Relaxed structures from a DFT study of an N vacancy near the interface of Si4O5N2 on Si(001)

They can include metastable forms and reference structures, such as a clean host or a free molecule. Learned potentials proposed many of the starting structures, and made any amorphous part.

A periodic cell (H6N21O54Si154, charge +1), relaxed in r2SCAN:
235
Lattice="11.5491 0 0 0 11.5491 0 -0.5436 -0.5228 28.8671" pbc="T T T"
O 0.417 11.349 0.272
O 3.313 11.325 0.314
Si 9.286 3.845 0.529
Si 10.325 11.424 0.46
O 5.141 6.026 0.564
Si 4.555 7.535 0.638
Si 4.95 11.255 0.638
Si 2.147 3.589 0.688
Si 5.114 3.27 0.831
Si 9.511 7.43 1.006
Si 2.258 7.597 1.012
Si 1.856 11.36 1.113
Si 9.581 1.791 1.773
O 5.545 8.067 1.818
Si 9.565 9.587 1.929
Si 5.453 5.232 2.015
Si 1.796 5.546 2.049
Si 5.474 1.457 2.141
Si 1.839 1.829 2.237
Si 9.396 5.492 2.213
Si 5.534 9.656 2.286
Si 1.826 9.435 2.378
Si 7.591 1.728 3.237
Si 11.352 1.855 3.403
Si 7.387 5.596 3.389
Si 11.407 5.566 3.441
Si 7.623 9.639 3.373
Si 3.658 5.57 3.514
Si 11.343 9.449 3.505
Si 3.692 1.719 3.642
Si 3.694 9.564 3.743
Si 7.502 3.647 4.721
Si 7.503 7.598 4.691
Si 7.59 -0.067 4.795
Si 11.352 7.502 4.819
Si 11.353 11.445 4.775
Si 3.701 3.687 4.914
Si 11.373 3.697 4.857
Si 3.701 7.515 4.881
Si 3.641 11.442 5.058
Si 9.403 7.528 6.137
Si 9.472 -0.11 6.187
Si 1.745 3.681 6.232
Si 5.649 3.67 6.209
Si 9.412 3.697 6.161
Si 1.735 7.532 6.19
Si 5.648 7.552 6.181
Si 1.661 11.428 6.25
Si 5.666 11.422 6.211
Si 5.654 5.622 7.549
Si 9.419 5.624 7.541
Si 1.706 9.471 7.537
Si 5.625 9.479 7.547
Si 9.44 9.476 7.508
Si 1.721 1.776 7.607
Si 5.632 1.762 7.586
Si 9.453 1.788 7.568
Si 1.743 5.623 7.578
Si 3.681 1.748 8.913
Si 7.537 1.755 8.943
Si 3.7 5.628 8.911
Si 11.354 5.626 8.927
Si 3.652 9.492 8.865
Si 7.538 9.486 8.912
Si 11.354 9.48 8.904
Si 11.363 1.775 8.957
Si 7.535 5.625 8.951
Si 3.663 7.592 10.25
Si -0.175 -0.166 10.312
Si 3.661 -0.172 10.28
Si 7.525 -0.163 10.321
Si -0.175 3.69 10.296
Si 3.686 3.671 10.257
Si 7.523 3.677 10.277
Si -0.175 7.581 10.274
Si 7.533 7.578 10.281
Si 9.437 3.639 11.621
Si 1.773 3.652 11.636
Si 5.598 3.679 11.629
Si 9.463 7.601 11.632
Si 5.584 7.654 11.609
Si 1.765 -0.176 11.685
Si 5.565 -0.165 11.662
Si 9.456 -0.16 11.685
Si 1.75 7.554 11.653
Si 9.479 5.609 12.847
Si 5.538 5.689 12.848
Si 5.564 1.752 13.018
Si 1.757 5.581 12.963
Si 1.749 1.748 13.062
Si 9.444 1.754 13.06
Si 1.805 9.457 13.079
Si 5.616 9.518 13.111
Si 9.45 9.489 13.078
Si 7.514 5.768 14.048
Si -0.213 5.432 14.251
Si 3.695 5.664 14.311
Si -0.183 1.702 14.444
Si 7.479 1.717 14.386
Si 3.678 1.803 14.442
Si -0.15 9.413 14.401
Si 3.715 9.452 14.529
Si 7.556 9.617 14.517
Si 7.326 3.85 15.292
Si -0.126 7.357 15.533
Si 7.525 7.542 15.598
Si -0.181 -0.246 15.814
Si 3.743 -0.111 15.824
Si -0.263 3.606 15.838
Si 3.614 3.799 15.752
Si 3.734 7.465 15.874
Si 7.622 -0.025 16.062
Si 9.066 3.849 16.752
Si 5.624 4.436 16.811
Si 9.484 7.077 16.779
Si 1.686 6.869 16.93
Si 1.753 0.168 17.028
H 1.735 1.667 17.044
Si 5.775 6.791 16.956
Si 1.704 4.363 17.066
Si 5.585 -0.058 17.326
N 9.275 5.421 17.416
Si 9.681 -0.052 17.48
O 8.308 2.751 17.791
O 1.376 7.828 18.238
O 5.369 10.098 18.236
N 5.658 1.329 18.446
O 6.044 3.941 18.359
N 9.764 7.622 18.425
O 10.245 1.103 18.538
O 6.265 6.972 18.523
O 9.465 10.226 18.473
Si 6.907 2.588 18.618
O 1.981 3.706 18.557
Si 9.688 5.994 18.949
Si 1.85 -0.065 19.362
Si 9.383 8.927 19.43
O 11.117 5.42 19.462
N 3.563 -0.118 19.637
O 3.416 8.652 19.591
Si 4.431 9.924 19.576
Si 1.805 8.361 19.693
Si 4.545 1.307 19.803
Si 7.125 7.054 19.893
Si 10.872 1.314 20.037
N 1.049 1.477 19.957
Si 1.925 3.028 20.031
N 7.798 8.65 20.035
O 7.411 2.306 20.125
N 8.469 5.91 20.132
N 1.182 9.979 20.052
N 3.487 2.517 20.577
O 1.341 7.089 20.688
O 7.562 -0.318 20.838
Si 0.438 5.682 20.808
O 10.367 9.02 20.774
O 5.413 9.687 20.845
O 10.61 -0.007 20.929
O 10.147 2.5 20.888
O 1.325 4.285 20.98
H 6.149 6.827 20.962
Si 7.019 9.728 21.092
Si -0.101 10.186 21.178
Si 7.051 1.173 21.251
N 5.37 1.15 21.363
Si 9.003 5.624 21.726
N 10.734 5.844 22.026
H 2.897 0.526 22.108
Si 3.88 1.613 22.079
Si 9.259 2.664 22.255
O 8.621 4.147 22.257
O 8.01 1.639 22.471
O 8.128 6.665 22.613
O 7.336 9.25 22.633
O 0.559 10.355 22.668
Si 7.258 7.797 23.339
O 5.671 7.415 23.411
O 10.196 2.47 23.553
O 3.946 2.06 23.652
H 1.391 4.937 23.65
Si 10.962 6.206 23.685
O 10.772 7.811 23.94
Si 1.022 10.889 24.148
N 0.864 5.521 24.286
O 2.524 -0.07 24.391
O 3.228 8.043 24.389
O 0.056 0.544 24.603
H 7.387 4.265 24.602
O 9.703 5.612 24.573
Si 4.726 7.507 24.717
Si 3.574 1.063 24.918
Si 10.511 1.675 24.914
N 7.858 7.768 24.973
N 0.865 9.481 25.123
Si 10.861 8.796 25.227
N 7.248 4.947 25.337
O 9.768 9.975 25.332
O 4.907 0.306 25.449
O 4.669 6.013 25.394
Si 8.45 6.169 25.443
O 9.209 0.971 25.583
Si 2.175 8.498 25.566
N 5.39 8.629 25.844
Si 1.303 5.572 25.947
O -0.479 2.755 25.967
Si 7.06 8.886 26.03
N 7.271 10.592 26.023
O 3.01 1.99 26.124
Si 5.771 5.118 26.191
Si 8.908 11.058 26.202
O 1.736 7.099 26.265
O 2.427 4.506 26.42
O 10.689 7.896 26.568
Si 5.926 -0.051 26.671
O 2.95 9.386 26.662
N 5.081 3.687 26.815
N -0.1 5.258 26.919
Si 3.367 3.316 27.016
Si 4.444 9.121 27.183
O 6.497 1.319 27.328
Si -0.46 3.622 27.316
Si 10.317 6.491 27.264
O 6.355 6.045 27.43
O 7.538 8.415 27.538
O 9.265 11.005 27.785
N 5.11 10.545 27.89
Si 6.025 2.746 27.972
Si 7.568 6.879 28.024
O 9.707 3.674 28.126
O 4.394 7.879 28.203
O 0.572 2.9 28.307
H 1.139 7.295 28.543
O 7.33 3.479 28.582
N 3.118 3.002 28.718
O 10.282 6.725 28.862

A periodic cell (H6N21O54Si154, charge -1), relaxed in r2SCAN:
235
Lattice="11.5491 0 0 0 11.5491 0 -0.5436 -0.5228 28.8671" pbc="T T T"
O 3.319 11.335 0.336
O 0.416 11.351 0.308
O 11.099 7.411 0.356
Si 10.319 11.407 0.531
Si 9.293 3.835 0.576
O 5.168 5.997 0.592
Si 4.958 11.234 0.648
Si 2.147 3.57 0.698
Si 4.622 7.516 0.661
Si 5.114 3.253 0.835
Si 9.462 7.459 0.893
Si 2.315 7.594 1.002
Si 1.861 11.353 1.135
Si 9.601 1.789 1.823
O 5.56 8.044 1.883
Si 9.563 9.552 1.944
Si 5.479 5.206 2.033
Si 1.806 5.55 2.038
Si 5.487 1.442 2.152
Si 9.408 5.553 2.181
Si 1.847 1.822 2.263
Si 5.544 9.642 2.304
Si 1.829 9.414 2.375
Si 7.602 1.728 3.256
Si 11.366 1.854 3.44
Si 7.42 5.592 3.379
Si 11.401 5.565 3.417
Si 7.639 9.651 3.377
Si 3.666 5.558 3.509
Si 11.337 9.463 3.495
Si 3.707 1.714 3.654
Si 3.69 9.563 3.745
Si 7.516 3.657 4.723
Si 7.507 7.601 4.676
Si 7.593 -0.068 4.806
Si 11.36 7.506 4.798
Si 11.38 11.437 4.795
Si 3.71 3.687 4.922
Si 11.398 3.716 4.861
Si 3.705 7.51 4.878
Si 3.646 11.438 5.068
Si 9.41 7.532 6.122
Si 9.485 -0.107 6.189
Si 1.757 3.681 6.245
Si 5.662 3.675 6.21
Si 9.429 3.702 6.158
Si 1.735 7.534 6.181
Si 5.656 7.555 6.173
Si 5.673 11.426 6.219
Si 1.675 -0.114 6.272
Si 5.657 5.629 7.547
Si 9.425 5.633 7.532
Si 1.716 9.469 7.538
Si 5.629 9.478 7.546
Si 9.446 9.475 7.502
Si 1.741 1.783 7.622
Si 5.638 1.769 7.589
Si 9.464 1.794 7.564
Si 1.751 5.631 7.576
Si 3.695 1.756 8.925
Si 7.546 1.763 8.94
Si 3.706 5.637 8.91
Si 7.541 5.634 8.945
Si 11.357 5.635 8.919
Si 3.659 9.495 8.867
Si 7.545 9.49 8.909
Si 11.359 9.484 8.897
Si 11.372 1.781 8.954
Si -0.171 -0.161 10.305
Si 3.67 -0.168 10.281
Si 7.529 -0.157 10.317
Si -0.172 3.7 10.286
Si 3.693 3.684 10.259
Si 7.525 3.686 10.273
Si -0.172 7.589 10.269
Si 3.668 7.599 10.254
Si 7.535 7.584 10.28
Si 9.441 3.649 11.612
Si 1.774 3.666 11.625
Si 5.603 3.693 11.63
Si 1.75 7.565 11.65
Si 9.467 7.61 11.628
Si 5.587 7.664 11.612
Si 1.768 -0.168 11.678
Si 5.571 -0.159 11.662
Si 9.461 -0.152 11.679
Si 9.484 5.616 12.839
Si 5.54 5.701 12.853
Si 1.744 1.762 13.044
Si 5.564 1.762 13.014
Si 9.444 1.765 13.049
Si 1.755 5.592 12.956
Si 1.804 9.468 13.075
Si 5.619 9.527 13.114
Si 9.45 9.499 13.074
Si 7.522 5.779 14.042
Si -0.212 5.44 14.247
Si 3.688 5.681 14.309
Si -0.182 1.716 14.432
Si 7.483 1.727 14.378
Si 3.665 1.823 14.425
Si -0.151 9.426 14.398
Si 3.71 9.468 14.526
Si 7.56 9.628 14.518
Si 7.329 3.861 15.282
Si -0.124 7.367 15.522
Si 7.535 7.551 15.592
Si 3.6 3.813 15.744
Si -0.192 -0.224 15.804
Si 3.719 -0.085 15.806
Si -0.265 3.613 15.836
Si 3.724 7.482 15.875
Si 7.619 -0.008 16.06
Si 9.063 3.854 16.748
Si 5.615 4.448 16.784
Si 9.494 7.079 16.775
Si 5.773 6.8 16.93
Si 1.674 6.881 16.934
Si 1.734 0.176 17.029
H 1.719 1.675 17.058
Si 1.696 4.371 17.077
Si 5.564 -0.023 17.292
N 9.295 5.422 17.409
Si 9.679 -0.034 17.481
O 8.293 2.761 17.785
O 1.335 7.837 18.237
O 5.323 10.113 18.161
O 6.026 3.961 18.335
N 5.639 1.346 18.434
N 9.79 7.622 18.415
O 9.506 10.223 18.449
O 6.268 6.964 18.491
O 10.224 1.113 18.558
Si 6.886 2.609 18.607
O 1.974 3.71 18.566
Si 9.699 5.996 18.948
Si 1.82 -0.056 19.367
Si 9.396 8.928 19.411
O 11.118 5.426 19.483
O 3.385 8.665 19.534
Si 4.393 9.94 19.505
N 3.538 -0.1 19.601
Si 1.779 8.368 19.692
Si 4.524 1.316 19.797
Si 7.129 7.061 19.864
N 1.03 1.484 19.964
Si 1.908 3.037 20.047
N 7.791 8.67 19.958
Si 10.853 1.315 20.062
O 7.374 2.353 20.119
N 8.469 5.914 20.108
N 1.169 9.986 20.07
N 3.47 2.516 20.586
O 7.545 -0.281 20.729
O 1.334 7.098 20.691
O 5.392 9.713 20.747
Si 0.42 5.696 20.849
O 10.356 9.021 20.77
O 10.602 -0.011 20.947
O 10.134 2.497 20.913
H 6.122 6.858 20.905
O 1.306 4.288 20.993
Si 6.994 9.765 20.986
Si 7.038 1.19 21.222
Si -0.112 10.181 21.211
N 5.357 1.143 21.346
Si 8.983 5.646 21.727
H 2.894 0.501 22.094
Si 3.872 1.593 22.087
N 10.715 5.874 22.054
O 8.602 4.154 22.225
Si 9.238 2.674 22.282
O 7.994 1.632 22.448
O 8.03 6.699 22.496
O 7.252 9.297 22.516
O 0.538 10.332 22.701
Si 7.172 7.851 23.238
O 5.593 7.429 23.37
O 10.16 2.464 23.582
O 3.948 2.023 23.656
H 1.062 4.61 23.849
Si 10.908 6.186 23.756
O 10.824 7.782 24.07
H 6.897 4.488 24.177
Si 1.005 10.87 24.195
N 0.793 5.449 24.347
O 2.515 -0.084 24.392
O 3.235 8.089 24.402
O 9.585 5.605 24.505
O 0.057 0.559 24.603
Si 4.726 7.521 24.741
N 7.841 7.859 24.776
Si 3.579 1.029 24.938
Si 10.508 1.683 24.955
N 7.036 4.967 25.057
N 0.878 9.488 25.196
Si 8.254 6.175 25.287
Si 10.891 8.749 25.381
O 4.906 0.26 25.452
O 4.622 6.077 25.506
O 9.807 9.944 25.46
O 9.238 0.95 25.64
Si 2.197 8.494 25.601
N 5.431 8.64 25.844
O -0.464 2.792 25.971
Si 1.28 5.545 26.004
Si 7.128 8.853 25.986
N 7.292 10.583 26.048
O 3.02 1.961 26.136
Si 5.78 5.139 26.215
O 1.745 7.073 26.234
Si 8.919 11.041 26.28
O 2.422 4.465 26.409
Si 5.94 -0.082 26.68
O 10.779 7.865 26.724
O 2.99 9.325 26.726
N 5.077 3.681 26.825
Si 3.38 3.302 27.022
N -0.046 5.256 27.078
Si 4.509 9.077 27.207
O 6.475 1.307 27.32
Si -0.453 3.614 27.364
O 7.735 8.284 27.382
O 6.527 5.869 27.482
Si 8.02 6.635 27.548
Si 10.437 6.527 27.621
N 5.129 10.525 27.913
O 9.242 11.042 27.867
Si 6.022 2.737 27.974
O 9.704 3.584 28.148
O 4.489 7.842 28.229
O 0.565 2.827 28.331
H 1.294 7.311 28.499
O 7.333 3.391 28.64
N 3.116 2.985 28.727

A periodic cell (H6N21O54Si154, net moment 1 μB), relaxed in r2SCAN:
235
Lattice="11.5491 0 0 0 11.5491 0 -0.5436 -0.5228 28.8671" pbc="T T T"
O 0.397 11.364 0.268
O 3.275 11.37 0.299
Si 9.357 3.849 0.532
Si 10.302 11.41 0.47
Si 4.908 11.358 0.647
Si 2.194 3.62 0.657
Si 5.174 3.459 0.838
Si 5.27 7.989 0.827
O 6.9 7.988 0.751
Si 9.663 7.388 0.877
O 4.914 6.423 0.985
Si 2.076 7.582 1.105
Si 1.827 11.384 1.108
Si 9.581 1.786 1.778
Si 9.554 9.526 1.896
Si 5.463 1.588 2.093
Si 1.778 5.517 2.083
Si 1.836 1.856 2.221
Si 5.396 5.352 2.156
Si 9.427 5.52 2.19
Si 5.333 9.689 2.304
Si 1.728 9.452 2.369
Si 7.577 1.716 3.224
Si 7.52 9.556 3.281
Si 11.348 1.859 3.403
Si 7.419 5.609 3.399
Si 11.39 5.539 3.47
Si 11.27 9.478 3.525
Si 3.684 1.697 3.627
Si 3.588 5.511 3.616
Si 3.57 9.488 3.763
Si 7.49 3.636 4.712
Si 7.486 7.593 4.701
Si 7.546 11.414 4.728
Si 11.329 7.504 4.815
Si 11.328 11.457 4.791
Si 11.352 3.678 4.882
Si 3.641 7.473 4.935
Si 3.661 3.62 4.971
Si 3.61 11.404 5.037
Si 9.386 7.526 6.142
Si 5.639 3.65 6.212
Si 9.384 3.679 6.17
Si 1.682 7.518 6.228
Si 5.622 7.534 6.184
Si 5.644 11.395 6.183
Si 9.42 11.428 6.16
Si 1.707 3.646 6.273
Si 1.641 11.423 6.252
Si 9.396 5.614 7.54
Si 1.682 9.47 7.548
Si 5.604 9.466 7.542
Si 9.422 9.475 7.503
Si 1.692 1.748 7.636
Si 5.616 1.733 7.574
Si 9.411 1.764 7.563
Si 1.71 5.602 7.598
Si 5.63 5.604 7.551
Si 3.669 1.73 8.912
Si 7.509 1.734 8.947
Si 3.679 5.613 8.915
Si 11.323 5.608 8.939
Si 3.634 9.481 8.865
Si 7.52 9.475 8.906
Si 11.329 9.477 8.909
Si 11.324 1.748 8.962
Si 7.513 5.612 8.95
Si 3.647 7.58 10.248
Si 3.649 -0.186 10.282
Si 7.508 -0.181 10.324
Si 11.35 -0.18 10.325
Si 3.671 3.654 10.256
Si 7.503 3.661 10.274
Si 11.347 3.668 10.298
Si -0.194 7.572 10.273
Si 7.517 7.568 10.277
Si 1.756 3.635 11.63
Si 9.415 3.623 11.623
Si 5.582 3.668 11.628
Si 1.734 7.544 11.649
Si 5.57 7.646 11.605
Si 9.446 7.591 11.631
Si 1.751 -0.187 11.685
Si 5.551 -0.178 11.664
Si 9.436 -0.174 11.693
Si 9.466 5.597 12.843
Si 5.528 5.681 12.842
Si 5.554 1.742 13.016
Si 1.746 5.569 12.955
Si 1.739 1.737 13.062
Si 9.429 1.742 13.064
Si 1.796 9.446 13.077
Si 5.606 9.507 13.111
Si 9.436 9.475 13.082
Si 7.502 5.762 14.045
Si -0.222 5.422 14.244
Si 3.688 5.656 14.302
Si -0.192 1.691 14.444
Si 7.467 1.709 14.387
Si 3.671 1.793 14.439
Si -0.158 9.402 14.398
Si 3.707 9.442 14.527
Si 7.544 9.61 14.519
Si 7.319 3.844 15.287
Si -0.129 7.346 15.525
Si 7.518 7.536 15.595
Si 3.614 3.792 15.742
Si -0.18 -0.257 15.812
Si 3.745 -0.121 15.822
Si -0.267 3.599 15.834
Si 3.734 7.454 15.868
Si 7.621 -0.03 16.061
Si 9.063 3.848 16.743
Si 5.621 4.431 16.809
Si 9.48 7.075 16.771
Si 1.687 6.861 16.919
Si 1.756 0.163 17.022
H 1.733 1.661 17.025
Si 5.777 6.785 16.961
Si 1.706 4.353 17.057
Si 5.588 -0.063 17.326
N 9.27 5.42 17.404
Si 9.685 -0.057 17.476
O 8.307 2.746 17.778
O 1.39 7.836 18.216
O 5.381 10.094 18.236
N 5.659 1.326 18.439
O 6.043 3.936 18.354
N 9.768 7.621 18.413
O 10.255 1.104 18.523
O 2.004 3.682 18.535
O 6.275 6.968 18.521
O 9.465 10.223 18.466
Si 6.908 2.583 18.611
Si 9.692 5.991 18.938
Si 1.864 -0.069 19.355
O 11.134 5.42 19.419
Si 9.389 8.922 19.426
N 3.576 -0.123 19.636
O 3.433 8.649 19.582
Si 4.449 9.92 19.583
Si 1.822 8.36 19.675
Si 4.554 1.304 19.806
N 1.061 1.471 19.944
Si 7.136 7.047 19.898
Si 10.883 1.312 20.025
Si 1.94 3.022 20.02
N 7.808 8.645 20.034
N 1.194 9.974 20.029
O 7.421 2.299 20.111
N 8.481 5.903 20.121
N 3.501 2.515 20.575
O 1.369 7.079 20.659
O 7.573 -0.321 20.828
Si 0.449 5.68 20.773
O 10.386 9.017 20.758
O 5.432 9.683 20.849
O 10.614 -0.015 20.901
O 10.161 2.498 20.874
O 1.337 4.287 20.942
H 6.152 6.814 20.956
Si 7.041 9.723 21.105
Si 7.067 1.171 21.245
Si -0.085 10.187 21.162
N 5.386 1.15 21.357
Si 9.027 5.639 21.724
N 10.761 5.877 21.979
H 2.915 0.537 22.112
Si 3.903 1.618 22.088
Si 9.277 2.67 22.248
O 8.649 4.154 22.234
O 8.025 1.647 22.457
O 8.14 6.69 22.575
O 7.385 9.263 22.637
O 0.603 10.389 22.63
O 5.718 7.466 23.427
Si 7.314 7.811 23.37
O 10.21 2.458 23.539
H 1.699 5.602 23.587
Si 10.995 6.261 23.641
O 3.995 2.058 23.657
O 10.741 7.871 23.859
Si 1.051 10.901 24.129
N 0.928 5.636 24.244
O 2.535 -0.024 24.389
O 3.29 8.03 24.383
O 9.749 5.611 24.466
O 0.051 0.525 24.584
H 7.474 4.303 24.607
Si 4.789 7.508 24.749
Si 3.611 1.076 24.937
Si 10.509 1.658 24.903
N 7.91 7.759 24.989
N 0.904 9.469 25.057
Si 10.889 8.802 25.188
N 7.367 4.945 25.382
O 4.775 6.003 25.384
O 9.802 9.981 25.36
O 4.926 0.286 25.463
Si 8.588 6.163 25.498
Si 2.221 8.513 25.542
O 9.198 0.959 25.557
Si 1.371 5.611 25.915
N 5.424 8.595 25.925
O -0.481 2.719 25.964
N 7.279 10.576 26.043
O 3.085 2.015 26.148
Si 7.11 8.849 26.077
Si 5.894 5.157 26.222
Si 8.912 11.053 26.209
O 2.514 4.538 26.333
O 1.852 7.119 26.286
O 10.823 7.878 26.506
O 2.984 9.481 26.575
Si 5.94 -0.067 26.697
N 5.159 3.724 26.82
N -0.025 5.237 26.834
Si 3.44 3.38 26.992
Si 10.337 6.46 27.14
Si 4.421 9.143 27.205
Si -0.383 3.625 27.283
O 6.474 1.311 27.369
O 6.454 6.07 27.452
O 7.656 8.415 27.542
O 9.258 -0.502 27.795
N 5.106 10.552 27.93
Si 6.083 2.779 27.975
O 0.69 2.894 28.23
O 9.839 3.681 28.186
O 4.152 7.95 28.257
Si 7.319 7.065 28.394
O 7.436 3.453 28.53
H 1.496 7.181 28.509
N 3.183 3.137 28.713
O 10.425 6.672 28.754

A periodic cell (H6N21O54Si154, net moment 1 μB), relaxed in r2SCAN:
235
Lattice="11.5491 0 0 0 11.5491 0 -0.5436 -0.5228 28.8671" pbc="T T T"
O 10.901 7.255 0.133
O 0.417 11.332 0.256
O 3.315 11.309 0.279
Si 10.327 11.416 0.502
Si 2.231 3.563 0.639
Si 9.309 3.822 0.576
O 5.233 6.018 0.564
Si 4.617 7.512 0.63
Si 4.953 11.242 0.617
Si 5.208 3.288 0.802
Si 9.476 7.421 1.018
Si 2.313 7.574 0.997
Si 1.863 11.344 1.092
Si 9.583 1.774 1.807
O 5.58 8.073 1.813
Si 9.553 9.575 1.945
Si 5.503 5.224 2.027
Si 1.81 5.516 2.008
Si 5.496 1.454 2.103
Si 1.863 1.822 2.203
Si 9.378 5.487 2.235
Si 5.543 9.659 2.28
Si 1.835 9.415 2.354
Si 7.592 1.72 3.239
Si 11.381 1.852 3.394
Si 7.395 5.598 3.429
Si 11.418 5.558 3.416
Si 7.623 9.643 3.385
Si 3.669 5.554 3.486
Si 11.353 9.436 3.494
Si 3.714 1.717 3.611
Si 3.698 9.555 3.729
Si 7.499 3.636 4.736
Si 7.508 7.605 4.712
Si 7.595 -0.067 4.806
Si 11.386 3.695 4.847
Si 11.361 7.49 4.813
Si 11.374 11.436 4.768
Si 3.707 3.679 4.9
Si 3.704 7.503 4.869
Si 3.654 11.441 5.038
Si 9.415 7.525 6.142
Si 1.753 3.679 6.227
Si 5.645 3.669 6.215
Si 9.422 3.691 6.157
Si 1.742 7.526 6.185
Si 5.644 7.55 6.185
Si 1.678 11.423 6.242
Si 5.667 11.419 6.214
Si 9.487 11.435 6.183
Si 9.425 5.619 7.537
Si 1.715 9.467 7.532
Si 5.62 9.478 7.548
Si 9.447 9.474 7.506
Si 1.727 1.774 7.601
Si 5.626 1.76 7.588
Si 9.459 1.784 7.563
Si 1.746 5.619 7.573
Si 5.646 5.62 7.55
Si 3.679 1.746 8.918
Si 7.538 1.754 8.939
Si 3.697 5.629 8.918
Si 7.535 5.624 8.945
Si 11.357 5.622 8.925
Si 3.652 9.489 8.874
Si 7.54 9.485 8.909
Si 11.36 9.48 8.901
Si 11.367 1.772 8.953
Si -0.178 -0.166 10.312
Si 3.657 -0.174 10.287
Si 7.521 -0.165 10.321
Si -0.174 3.688 10.295
Si 3.683 3.671 10.261
Si 7.519 3.676 10.276
Si -0.176 7.581 10.271
Si 3.658 7.589 10.261
Si 7.53 7.576 10.281
Si 9.435 3.639 11.62
Si 1.769 3.652 11.637
Si 5.595 3.68 11.632
Si 9.461 7.603 11.629
Si 5.581 7.652 11.613
Si 1.759 -0.175 11.687
Si 5.562 -0.165 11.666
Si 9.453 -0.159 11.685
Si 1.743 7.556 11.655
Si 9.477 5.611 12.846
Si 5.531 5.689 12.856
Si 5.555 1.753 13.022
Si 1.747 5.583 12.963
Si 1.743 1.75 13.062
Si 9.435 1.755 13.06
Si 1.795 9.458 13.079
Si 5.61 9.517 13.116
Si 9.442 9.489 13.079
Si 7.511 5.768 14.052
Si -0.219 5.438 14.26
Si 3.68 5.667 14.318
Si -0.19 1.708 14.443
Si 7.471 1.718 14.392
Si 3.666 1.808 14.446
Si -0.159 9.416 14.406
Si 3.701 9.455 14.531
Si 7.55 9.613 14.525
Si 7.318 3.852 15.298
Si -0.131 7.363 15.544
Si 7.52 7.537 15.608
Si -0.195 -0.236 15.812
Si 3.723 -0.107 15.827
Si -0.274 3.608 15.843
Si 3.593 3.8 15.761
Si 3.712 7.471 15.879
Si 7.607 -0.028 16.068
Si 9.056 3.845 16.759
Si 5.606 4.44 16.803
Si 9.482 7.069 16.786
Si 5.753 6.791 16.945
Si 1.672 6.868 16.95
Si 1.733 0.173 17.036
H 1.718 1.671 17.077
Si 1.684 4.37 17.08
Si 5.565 -0.057 17.324
N 9.282 5.412 17.436
Si 9.67 -0.044 17.475
O 8.289 2.754 17.804
O 5.333 10.101 18.241
O 1.361 7.799 18.282
O 6.019 3.95 18.358
N 9.769 7.615 18.438
O 10.221 1.112 18.546
N 5.637 1.332 18.45
O 6.223 6.968 18.523
O 9.49 10.226 18.469
Si 6.881 2.599 18.617
O 1.939 3.733 18.589
Si 9.675 5.993 18.967
Si 1.82 -0.062 19.371
Si 9.382 8.929 19.422
O 11.077 5.422 19.545
N 3.533 -0.113 19.648
O 3.385 8.656 19.632
Si 4.399 9.929 19.583
Si 1.774 8.355 19.732
Si 4.517 1.312 19.799
Si 7.099 7.068 19.875
Si 10.845 1.32 20.042
N 1.022 1.484 19.975
N 7.782 8.662 19.991
O 7.375 2.343 20.135
Si 1.893 3.04 20.055
N 8.432 5.912 20.132
N 1.153 9.981 20.074
N 3.464 2.527 20.582
O 7.542 -0.292 20.773
O 1.293 7.098 20.75
O 10.336 9.027 20.791
O 5.402 9.698 20.838
O 10.574 0.001 20.934
O 10.119 2.505 20.901
Si 0.399 5.687 20.894
O 1.285 4.28 21.033
H 6.142 6.862 20.965
Si 7.011 9.752 21.039
Si 7.024 1.183 21.233
Si -0.134 10.198 21.192
N 5.347 1.147 21.356
Si 8.96 5.606 21.716
H 2.87 0.543 22.109
Si 3.864 1.619 22.077
N 10.657 5.838 22.102
Si 9.23 2.648 22.267
O 8.582 4.134 22.282
O 7.985 1.619 22.465
O 8.097 6.634 22.638
O 7.377 9.284 22.57
O 0.515 10.387 22.686
O 5.666 7.484 23.331
Si 7.25 7.849 23.291
O 3.961 2.057 23.648
O 10.165 2.458 23.569
H 0.937 4.603 23.743
Si 10.754 6.153 23.811
O 10.77 7.765 24.093
Si 1.019 10.909 24.159
H 7.311 4.316 24.323
N 0.664 5.382 24.331
O 3.266 8.052 24.329
O 2.527 -0.061 24.375
O 0.071 0.573 24.648
Si 4.76 7.506 24.668
Si 3.605 1.044 24.908
Si 10.49 1.679 24.945
N 7.876 7.773 24.892
N 7.327 4.932 25.127
Si 8.576 6.137 25.096
N 0.906 9.486 25.112
O 4.753 5.993 25.295
Si 10.926 8.795 25.342
O 4.929 0.255 25.406
O 9.814 9.95 25.44
Si 2.217 8.481 25.511
O 9.208 0.944 25.604
N 5.419 8.605 25.814
Si 1.331 5.51 25.914
O 10.983 2.816 25.975
Si 7.095 8.846 26.006
N 7.289 10.558 26.011
O 3.072 1.962 26.127
Si 5.88 5.104 26.081
O 1.769 7.047 26.122
O 2.502 4.475 26.317
Si 8.908 11.04 26.253
Si 5.937 -0.09 26.647
N 5.171 3.678 26.733
O 10.875 7.944 26.724
O 2.979 9.315 26.651
O 8.974 6.226 26.836
Si 3.455 3.316 26.972
N 0.012 5.248 27.003
Si 4.482 9.076 27.167
O 6.503 1.285 27.287
O 6.446 5.994 27.331
Si -0.392 3.606 27.368
Si 10.567 6.539 27.432
O 7.576 8.366 27.496
O 9.228 11.026 27.837
Si 6.102 2.743 27.915
Si 7.677 6.81 27.932
N 5.118 10.514 27.866
O 0.73 2.822 28.193
O 4.451 7.83 28.176
O 9.885 3.674 28.32
O 7.466 3.432 28.44
H 1.237 7.286 28.504
N 3.217 3.034 28.68
